Relaxed structures: YAu2Al4Si

One point defect at a time was put into YAu2Al4Si: Au-on-Si antisite; Al-on-Au antisite (8-fold site); Si-on-Au antisite (5-fold site). The perfect cell has 32 atoms. Its lattice was held, and the atoms relaxed.

YAu2Al4Si (P4/nmm), relaxed in r2SCAN:
{"group": "P4/nmm", "origin": 2, "cell": {"a": 5.921, "c": 8.405}, "sites": [["Al", "8j", 0.001, 0.001, 0.3195], ["Au", "2b", 0.25, 0.75, 0.5], ["Au", "2c", 0.25, 0.25, 0.8535], ["Si", "2c", 0.25, 0.25, 0.1416], ["Y", "2a", 0.25, 0.75, 0]]}

YAu2Al4Si (P4/nmm), relaxed in PBEsol:
{"group": "P4/nmm", "origin": 2, "cell": {"a": 5.899, "c": 8.382}, "sites": [["Al", "8j", 0.0015, 0.0015, 0.3182], ["Au", "2b", 0.25, 0.75, 0.5], ["Au", "2c", 0.25, 0.25, 0.8535], ["Si", "2c", 0.25, 0.25, 0.1398], ["Y", "2a", 0.25, 0.75, 0]]}

A neutral Au-on-Si antisite in YAu2Al4Si (P4/nmm), 32-atom cell, relaxed in r2SCAN:
{"group": "I4mm", "cell": {"a": 8.373, "c": 16.81}, "sites": [["Al", "8d", 0, 0.2493, 0.5904], ["Al", "8d", 0, 0.2504, 0.9105], ["Al", "8d", 0, 0.2516, 0.0884], ["Al", "8d", 0, 0.2521, 0.4097], ["Au", "2a", 0, 0, 0.1698], ["Au", "2a", 0, 0, 0.3282], ["Au", "2a", 0, 0, 0.8233], ["Au", "4b", 0, 0.5, 0.177], ["Au", "8c", 0.2486, 0.2486, 0.499], ["Si", "2a", 0, 0, 0.6792], ["Si", "4b", 0, 0.5, 0.321], ["Y", "8c", 0.2484, 0.2484, 0.2529]]}

A neutral Au-on-Si antisite in YAu2Al4Si (P4/nmm), 32-atom cell, relaxed in PBEsol:
{"group": "I4mm", "cell": {"a": 8.342, "c": 16.765}, "sites": [["Al", "8d", 0, 0.2488, 0.5912], ["Al", "8d", 0, 0.2514, 0.91], ["Al", "8d", 0, 0.2515, 0.0888], ["Al", "8d", 0, 0.2525, 0.4088], ["Au", "2a", 0, 0, 0.1704], ["Au", "2a", 0, 0, 0.3276], ["Au", "2a", 0, 0, 0.8238], ["Au", "4b", 0, 0.5, 0.1769], ["Au", "8c", 0.2484, 0.2484, 0.4989], ["Si", "2a", 0, 0, 0.6805], ["Si", "4b", 0, 0.5, 0.3198], ["Y", "8c", 0.249, 0.249, 0.2533]]}

A neutral Al-on-Au antisite (8-fold site) in YAu2Al4Si (P4/nmm), 32-atom cell, relaxed in r2SCAN:
{"group": "I-42m", "cell": {"a": 8.373, "c": 16.81}, "sites": [["Al", "2a", 0, 0, 0], ["Al", "16j", 0, 0.2497, 0.41], ["Al", "16j", 0.0067, 0.2531, 0.9075], ["Au", "2b", 0, 0, 0.5], ["Au", "4c", 0, 0.5, 0], ["Au", "8i", 0.2477, 0.2477, 0.1752], ["Si", "8i", 0.2468, 0.2468, 0.3195], ["Y", "4d", 0, 0.5, 0.25], ["Y", "4e", 0, 0, 0.2548]]}

A neutral Al-on-Au antisite (8-fold site) in YAu2Al4Si (P4/nmm), 32-atom cell, relaxed in PBEsol:
{"group": "I-42m", "cell": {"a": 8.342, "c": 16.765}, "sites": [["Al", "2a", 0, 0, 0], ["Al", "16j", 0.0009, 0.2497, 0.4095], ["Al", "16j", 0.0077, 0.2528, 0.907], ["Au", "2b", 0, 0, 0.5], ["Au", "4c", 0, 0.5, 0], ["Au", "8i", 0.2477, 0.2477, 0.1747], ["Si", "8i", 0.2467, 0.2467, 0.318], ["Y", "4d", 0, 0.5, 0.25], ["Y", "4e", 0, 0, 0.2542]]}

A neutral Si-on-Au antisite (5-fold site) in YAu2Al4Si (P4/nmm), 32-atom cell, relaxed in r2SCAN:
{"group": "I4mm", "cell": {"a": 8.373, "c": 16.81}, "sites": [["Al", "8d", 0, 0.2469, 0.0921], ["Al", "8d", 0, 0.2509, 0.4095], ["Al", "8d", 0, 0.2521, 0.91], ["Al", "8d", 0, 0.2529, 0.5876], ["Au", "2a", 0, 0, 0.3241], ["Au", "4b", 0, 0.5, 0.1767], ["Au", "8c", 0.2479, 0.2479, 0.9989], ["Si", "2a", 0, 0, 0.1805], ["Si", "2a", 0, 0, 0.6747], ["Si", "2a", 0, 0, 0.8196], ["Si", "4b", 0, 0.5, 0.3208], ["Y", "8c", 0.2475, 0.2475, 0.7535]]}

A neutral Si-on-Au antisite (5-fold site) in YAu2Al4Si (P4/nmm), 32-atom cell, relaxed in PBEsol:
{"group": "I4mm", "cell": {"a": 8.342, "c": 16.765}, "sites": [["Al", "8d", 0, 0.2463, 0.0928], ["Al", "8d", 0, 0.2517, 0.409], ["Al", "8d", 0, 0.2518, 0.5882], ["Al", "8d", 0, 0.2521, 0.9092], ["Au", "2a", 0, 0, 0.3245], ["Au", "4b", 0, 0.5, 0.1767], ["Au", "8c", 0.2476, 0.2476, 0.9991], ["Si", "2a", 0, 0, 0.182], ["Si", "2a", 0, 0, 0.6762], ["Si", "2a", 0, 0, 0.819], ["Si", "4b", 0, 0.5, 0.32], ["Y", "8c", 0.2463, 0.2463, 0.7529]]}
